Relaxed structures from a DFT study of these cases:
- MoCl5 adsorbed on a full inhibitor layer of 1,2,4-triazole (bound by triazole + OH* → C2H2N3* + H2O; 2.7 per nm²) on amorphous Al2O3 with 7.2 OH per nm²
- the reaction MoCl5 → MoCl4* + Cl* at a full inhibitor layer of 1,2,4-triazole (bound by triazole + OH* → C2H2N3* + H2O; 2.7 per nm²) on amorphous Al2O3 with 7.2 OH per nm²
- the reaction O-H* + MoCl5 → O-MoCl4* + HCl at a full inhibitor layer of 1,2,4-triazole (bound by triazole + OH* → C2H2N3* + H2O; 2.7 per nm²) on amorphous Al2O3 with 7.2 OH per nm²
- the reaction [C2H2N3]H* + MoCl5 → [C2H2N3]MoCl4* + HCl at a full inhibitor layer of 1,2,4-triazole (bound by triazole + OH* → C2H2N3* + H2O; 2.7 per nm²) on amorphous Al2O3 with 7.2 OH per nm²
- MoCl5 adsorbed on a full inhibitor layer of 1,2,4-triazole (bound by triazole + OH* → C2H2N3* + H2O; 2.7 per nm²), less one molecule per cell, on amorphous Al2O3 with 7.2 OH per nm²
- the reaction O-H* + MoCl5 → O-MoCl4* + HCl at a full inhibitor layer of 1,2,4-triazole (bound by triazole + OH* → C2H2N3* + H2O; 2.7 per nm²), less one molecule per cell, on amorphous Al2O3 with 7.2 OH per nm²
- the reaction [C2H2N3]H* + MoCl5 → [C2H2N3]MoCl4* + HCl at a full inhibitor layer of 1,2,4-triazole (bound by triazole + OH* → C2H2N3* + H2O; 2.7 per nm²), less one molecule per cell, on amorphous Al2O3 with 7.2 OH per nm²

They can include metastable forms and reference structures, such as a clean host or a free molecule. Learned potentials proposed many of the starting structures, and made any amorphous part.

A slab (Al36C4H16N6O59), relaxed in r2SCAN+rVV10 with the first 52 atoms held:
121
Lattice="10.3634 0 0 -0.0736 10.699 0 0 0 27.5" pbc="T T F"
H 0.559 4.656 6
H 9.607 0.713 6.199
H 5.632 10.403 6.731
O 0.467 5.129 6.829
O 9.748 10.666 6.761
H 9.216 6.821 7.071
O 5.081 10.394 7.52
H 5.85 3.325 7.611
H 1.074 0.032 7.696
O 8.667 6.339 7.703
O 9.895 2.857 7.856
O 7.309 9.059 7.923
O 7.394 1.112 8.008
O 5.21 2.731 8.013
O 2.407 3.369 8.13
Al 9.449 4.684 8.081
Al 1.776 5.05 8.104
O 2.843 6.349 8.106
Al 8.641 10.293 8.097
O 1.708 0.529 8.281
Al 1.059 2.227 8.485
Al 5.694 1.061 8.626
O 7.882 4.029 8.639
O 9.609 8.793 8.656
Al 8.473 2.212 8.85
Al 5.698 9.097 8.78
Al 8.071 7.672 8.858
O 3.776 9.044 9.201
Al 3.864 3.176 9.336
O 0.419 4.942 9.326
O 9.387 0.712 9.424
Al 3.141 7.388 9.432
O 4.031 1.361 9.509
O 6.329 7.542 9.528
Al 2.936 10.63 9.5
O 5.972 10.427 9.972
Al 6.879 4.149 10.114
O 0.801 2.328 10.245
O 5.134 4.168 10.174
Al 10.305 8.272 10.16
O 1.593 7.613 10.329
O 9.011 7.104 10.36
O 7.605 2.534 10.503
O 2.728 4.054 10.619
Al 0.226 0.58 10.739
O 4.096 6.629 10.674
Al 0.954 4.024 10.781
O 1.936 10.629 10.955
O 7.274 5.504 11.122
Al 5.875 6.843 11.183
O 9.971 9.604 11.252
Al 4.009 4.947 11.604
Al 5.886 10.127 11.636
Al 8.886 5.928 11.687
O 10.085 4.589 11.952
Al 8.006 1.818 12.097
Al 1.995 7.294 12.106
O 6.384 8.44 12.146
O 9.726 1.306 12.197
O 4.396 10.546 12.49
O 6.899 0.532 12.586
O 2.491 5.665 12.583
O 5.241 5.978 12.626
O 0.281 7.502 12.732
Al 2.563 10.436 12.706
O 4.516 3.574 12.757
Al 10.097 9.197 12.918
O 2.742 8.564 13.079
O 7.603 3.104 13.196
O 2.312 1.49 13.304
O 8.674 6.014 13.488
O 0.888 10.289 13.553
Al 0.401 1.281 13.688
Al 3.505 2.617 13.849
Al 6.002 3.357 13.784
Al 9.798 4.423 13.812
Al 7.045 8.492 13.807
Al 5.362 0.246 14.032
O 8.783 8.849 14.042
O 0.168 2.908 14.303
Al 2.346 5.353 14.334
Al 5.144 6.149 14.334
O 5.093 1.921 14.497
Al 10.052 7.054 14.496
O 0.642 5.553 14.563
O 6.523 7.148 14.775
O 6.562 9.911 14.759
O 2.868 3.822 14.921
O 6.082 4.738 14.916
O 3.522 6.627 14.882
O 3.814 10.09 14.877
O 9.347 0.894 14.97
Al 7.683 5.678 15.048
Al 2.869 8.386 14.955
O 1.002 8.117 15.229
O 8.718 4.249 15.321
Al 8.187 10.315 15.497
Al 9.272 2.596 15.633
H 3.766 10.251 15.834
O 8.905 6.765 15.904
H 1.975 3.229 16.021
H 0.755 8.552 16.056
H 8.705 7.625 16.356
O 3.112 8.69 16.697
O 8.805 9.2 16.717
N 7.325 0.845 16.76
N 7.726 2.147 16.755
N 1.547 2.793 16.914
N 0.225 2.556 17.094
H 2.88 8.014 17.333
C 6.208 0.812 17.485
C 6.821 2.807 17.482
H 6.88 3.871 17.644
H 8.686 9.45 17.634
H 5.58 10.597 17.647
N 5.859 2.015 17.962
C 2.18 2.466 18.039
H 3.253 2.556 18.148
C 0.149 2.084 18.34
H 9.569 1.797 18.779
N 1.33 2.013 18.96

A slab (Al36C4Cl5H16MoN6O59, net moment 1 μB), relaxed in r2SCAN+rVV10 with the first 52 atoms held:
127
Lattice="10.3634 0 0 -0.0736 10.699 0 0 0 30" pbc="T T F"
H 0.559 4.656 6
H 9.607 0.713 6.199
H 5.632 10.403 6.731
O 0.467 5.129 6.829
O 9.748 10.666 6.761
H 9.216 6.821 7.071
O 5.081 10.394 7.52
H 5.85 3.325 7.611
H 1.074 0.032 7.696
O 8.667 6.339 7.703
O 9.895 2.857 7.856
O 7.309 9.059 7.923
O 7.394 1.112 8.008
O 5.21 2.731 8.013
O 2.407 3.369 8.13
Al 9.449 4.684 8.081
Al 1.776 5.05 8.104
O 2.843 6.349 8.106
Al 8.641 10.293 8.097
O 1.708 0.529 8.281
Al 1.059 2.227 8.485
Al 5.694 1.061 8.626
O 7.882 4.029 8.639
O 9.609 8.793 8.656
Al 8.473 2.212 8.85
Al 5.698 9.097 8.78
Al 8.071 7.672 8.858
O 3.776 9.044 9.201
Al 3.864 3.176 9.336
O 0.419 4.942 9.326
O 9.387 0.712 9.424
Al 3.141 7.388 9.432
O 4.031 1.361 9.509
O 6.329 7.542 9.528
Al 2.936 10.63 9.5
O 5.972 10.427 9.972
Al 6.879 4.149 10.114
O 0.801 2.328 10.245
O 5.134 4.168 10.174
Al 10.305 8.272 10.16
O 1.593 7.613 10.329
O 9.011 7.104 10.36
O 7.605 2.534 10.503
O 2.728 4.054 10.619
Al 0.226 0.58 10.739
O 4.096 6.629 10.674
Al 0.954 4.024 10.781
O 1.936 10.629 10.955
O 7.274 5.504 11.122
Al 5.875 6.843 11.183
O 9.971 9.604 11.252
Al 4.009 4.947 11.604
Al 5.888 10.119 11.638
Al 8.879 5.929 11.693
O 10.09 4.598 11.954
Al 8.009 1.815 12.098
Al 1.998 7.287 12.088
O 9.73 1.296 12.211
O 6.395 8.442 12.157
O 4.404 10.54 12.52
O 6.899 0.527 12.591
O 2.484 5.659 12.568
O 5.238 5.977 12.619
Al 2.563 10.458 12.698
O 4.516 3.566 12.759
O 0.317 7.528 12.756
Al 10.102 9.212 12.916
O 2.761 8.578 13.024
O 7.597 3.089 13.193
O 2.321 1.492 13.321
O 8.685 6.042 13.484
O 0.898 10.292 13.564
Al 0.399 1.289 13.718
Al 6.005 3.351 13.786
Al 9.816 4.454 13.823
Al 7.077 8.5 13.822
Al 3.502 2.632 13.873
Al 5.398 0.258 14.03
O 8.817 8.829 14.046
O 0.18 2.928 14.312
Al 2.35 5.356 14.322
Al 5.164 6.138 14.331
O 5.084 1.912 14.511
Al 10.069 7.1 14.519
O 0.656 5.593 14.57
O 3.528 6.657 14.806
O 6.522 7.161 14.775
Al 2.885 8.363 14.837
O 6.578 9.923 14.774
O 2.885 3.85 14.928
O 6.107 4.738 14.889
O 3.765 10.022 14.932
O 9.367 0.917 15.017
Al 7.693 5.703 15.06
O 8.726 4.28 15.297
O 1.1 8.135 15.296
Al 8.167 10.377 15.579
Al 9.282 2.642 15.659
H 3.562 10.428 15.789
O 8.918 6.793 15.907
H 0.815 8.656 16.064
H 1.911 3.441 16.176
H 8.707 7.645 16.374
N 7.716 2.209 16.74
O 8.799 9.215 16.725
N 7.315 0.906 16.794
O 3.383 8.266 16.778
N 1.428 3.222 17.09
N 0.129 2.845 17.177
Cl 1.492 10.676 17.283
C 6.837 2.89 17.478
C 6.222 0.898 17.56
H 6.903 3.957 17.62
Cl 4.6 5.518 17.659
H 8.675 9.408 17.656
H 5.618 10.687 17.799
N 5.892 2.112 18.01
C 1.942 3.226 18.318
Mo 3.979 7.674 18.264
H 2.293 10.306 18.282
C 10.304 2.653 18.486
H 2.971 3.485 18.511
Cl 6.241 8.068 18.515
H 9.351 2.342 18.882
N 1.031 2.876 19.223
Cl 2.291 6.738 19.483
Cl 3.67 9.641 19.57

A slab (Al36C4Cl4H15MoN6O59, net moment 1 μB), relaxed in r2SCAN+rVV10 with the first 52 atoms held:
125
Lattice="10.3634 0 0 -0.0736 10.699 0 0 0 30" pbc="T T F"
H 0.559 4.656 6
H 9.607 0.713 6.199
H 5.632 10.403 6.731
O 0.467 5.129 6.829
O 9.748 10.666 6.761
H 9.216 6.821 7.071
O 5.081 10.394 7.52
H 5.85 3.325 7.611
H 1.074 0.032 7.696
O 8.667 6.339 7.703
O 9.895 2.857 7.856
O 7.309 9.059 7.923
O 7.394 1.112 8.008
O 5.21 2.731 8.013
O 2.407 3.369 8.13
Al 9.449 4.684 8.081
Al 1.776 5.05 8.104
O 2.843 6.349 8.106
Al 8.641 10.293 8.097
O 1.708 0.529 8.281
Al 1.059 2.227 8.485
Al 5.694 1.061 8.626
O 7.882 4.029 8.639
O 9.609 8.793 8.656
Al 8.473 2.212 8.85
Al 5.698 9.097 8.78
Al 8.071 7.672 8.858
O 3.776 9.044 9.201
Al 3.864 3.176 9.336
O 0.419 4.942 9.326
O 9.387 0.712 9.424
Al 3.141 7.388 9.432
O 4.031 1.361 9.509
O 6.329 7.542 9.528
Al 2.936 10.63 9.5
O 5.972 10.427 9.972
Al 6.879 4.149 10.114
O 0.801 2.328 10.245
O 5.134 4.168 10.174
Al 10.305 8.272 10.16
O 1.593 7.613 10.329
O 9.011 7.104 10.36
O 7.605 2.534 10.503
O 2.728 4.054 10.619
Al 0.226 0.58 10.739
O 4.096 6.629 10.674
Al 0.954 4.024 10.781
O 1.936 10.629 10.955
O 7.274 5.504 11.122
Al 5.875 6.843 11.183
O 9.971 9.604 11.252
Al 4.009 4.947 11.604
Al 5.887 10.117 11.634
Al 8.883 5.926 11.693
O 10.089 4.592 11.952
Al 8.009 1.82 12.099
Al 1.998 7.28 12.092
O 9.728 1.301 12.2
O 6.397 8.443 12.155
O 4.405 10.54 12.512
O 6.892 0.532 12.59
O 2.499 5.663 12.591
O 5.236 5.985 12.63
O 4.535 3.563 12.747
O 0.305 7.513 12.737
Al 2.564 10.462 12.682
Al 10.11 9.202 12.915
O 2.748 8.582 13.031
O 7.606 3.098 13.196
O 2.329 1.492 13.311
O 8.679 6.021 13.49
O 0.902 10.297 13.55
Al 0.397 1.287 13.701
Al 6.011 3.359 13.79
Al 9.809 4.436 13.824
Al 7.076 8.493 13.819
Al 3.518 2.627 13.851
Al 5.427 0.26 14.014
O 8.818 8.819 14.042
O 0.18 2.918 14.308
Al 5.158 6.15 14.345
Al 2.351 5.359 14.356
O 5.099 1.911 14.503
Al 10.055 7.078 14.499
O 0.649 5.579 14.557
O 6.531 7.157 14.779
Al 2.866 8.381 14.845
O 6.606 9.922 14.775
O 2.901 3.839 14.915
O 6.098 4.741 14.907
O 3.527 6.674 14.851
O 3.844 10.005 14.928
O 9.357 0.902 14.974
Al 7.693 5.686 15.072
O 1.05 8.153 15.246
O 8.729 4.255 15.322
Al 8.215 10.333 15.562
Al 9.285 2.609 15.656
O 8.922 6.773 15.902
H 3.827 10.286 15.851
H 1.98 3.188 16.065
H 0.742 8.546 16.078
H 8.741 7.618 16.388
O 8.904 9.201 16.713
N 7.377 0.84 16.821
N 7.722 2.159 16.753
O 3.142 8.484 16.768
N 1.565 2.729 16.928
N 0.233 2.545 17.11
C 6.803 2.81 17.472
C 6.279 0.792 17.576
H 6.814 3.881 17.598
H 8.893 9.414 17.648
H 5.712 10.559 17.82
Cl 1.694 5.825 17.943
N 5.887 1.996 18.004
Cl 4.858 6.082 17.969
C 2.184 2.438 18.072
H 3.255 2.531 18.193
Mo 3.11 7.618 18.252
C 0.14 2.124 18.375
H 9.553 1.881 18.824
N 1.317 2.043 19.001
Cl 1.324 8.637 19.323
Cl 4.479 8.692 19.755

A slab (Al36C4Cl4H15MoN6O59, net moment 1 μB), relaxed in r2SCAN+rVV10 with the first 52 atoms held:
125
Lattice="10.3634 0 0 -0.0736 10.699 0 0 0 30" pbc="T T F"
H 0.559 4.656 6
H 9.607 0.713 6.199
H 5.632 10.403 6.731
O 0.467 5.129 6.829
O 9.748 10.666 6.761
H 9.216 6.821 7.071
O 5.081 10.394 7.52
H 5.85 3.325 7.611
H 1.074 0.032 7.696
O 8.667 6.339 7.703
O 9.895 2.857 7.856
O 7.309 9.059 7.923
O 7.394 1.112 8.008
O 5.21 2.731 8.013
O 2.407 3.369 8.13
Al 9.449 4.684 8.081
Al 1.776 5.05 8.104
O 2.843 6.349 8.106
Al 8.641 10.293 8.097
O 1.708 0.529 8.281
Al 1.059 2.227 8.485
Al 5.694 1.061 8.626
O 7.882 4.029 8.639
O 9.609 8.793 8.656
Al 8.473 2.212 8.85
Al 5.698 9.097 8.78
Al 8.071 7.672 8.858
O 3.776 9.044 9.201
Al 3.864 3.176 9.336
O 0.419 4.942 9.326
O 9.387 0.712 9.424
Al 3.141 7.388 9.432
O 4.031 1.361 9.509
O 6.329 7.542 9.528
Al 2.936 10.63 9.5
O 5.972 10.427 9.972
Al 6.879 4.149 10.114
O 0.801 2.328 10.245
O 5.134 4.168 10.174
Al 10.305 8.272 10.16
O 1.593 7.613 10.329
O 9.011 7.104 10.36
O 7.605 2.534 10.503
O 2.728 4.054 10.619
Al 0.226 0.58 10.739
O 4.096 6.629 10.674
Al 0.954 4.024 10.781
O 1.936 10.629 10.955
O 7.274 5.504 11.122
Al 5.875 6.843 11.183
O 9.971 9.604 11.252
Al 4.009 4.947 11.604
Al 5.9 10.133 11.636
Al 8.884 5.923 11.684
O 10.09 4.592 11.956
Al 8.006 1.823 12.098
Al 1.99 7.301 12.109
O 6.373 8.434 12.138
O 9.727 1.317 12.184
O 4.401 10.544 12.471
O 6.928 0.522 12.586
O 2.483 5.673 12.585
O 5.239 5.969 12.627
O 4.537 3.548 12.718
Al 2.569 10.437 12.733
O 0.272 7.525 12.756
Al 10.071 9.221 12.924
O 2.736 8.566 13.079
O 7.614 3.109 13.206
O 2.296 1.518 13.268
O 8.682 6.001 13.493
O 0.872 10.304 13.568
Al 0.408 1.305 13.65
Al 3.496 2.637 13.831
Al 5.999 3.344 13.774
Al 9.807 4.424 13.817
Al 7.009 8.487 13.802
Al 5.29 0.24 14.04
O 8.734 8.895 14.031
O 0.165 2.91 14.306
Al 2.355 5.363 14.345
Al 5.135 6.126 14.336
O 5.079 1.919 14.491
Al 10.067 7.053 14.493
O 0.645 5.552 14.581
O 6.52 7.132 14.769
O 6.472 9.89 14.755
O 3.649 10.179 14.812
O 9.293 0.907 14.941
O 2.971 3.875 14.894
O 6.094 4.722 14.915
O 3.529 6.651 14.879
Al 7.681 5.67 15.037
Al 2.875 8.408 14.96
O 1.003 8.121 15.246
O 8.744 4.249 15.358
Al 8.109 10.338 15.451
Al 9.296 2.581 15.645
H 3.405 10.617 15.659
O 8.893 6.797 15.889
H 0.856 8.356 16.17
H 0.687 0.168 16.343
H 8.671 7.668 16.316
N 7.27 0.896 16.708
C 1.192 1.064 16.671
O 3.118 8.67 16.702
O 8.721 9.243 16.7
N 2.532 1.176 16.77
N 7.779 2.158 16.804
N 0.528 2.181 16.97
C 2.7 2.428 17.153
N 1.515 3.07 17.34
H 3.079 7.909 17.282
C 6.137 0.906 17.407
H 3.66 2.875 17.355
H 5.495 0.038 17.484
C 6.913 2.839 17.555
H 8.496 9.471 17.603
H 7.05 3.882 17.79
N 5.879 2.1 17.963
Cl 3.176 5.439 18.001
Cl 9.81 5.098 18.088
Mo 1.378 4.445 18.902
Cl 1.462 2.719 20.317
Cl 1.321 5.959 20.631
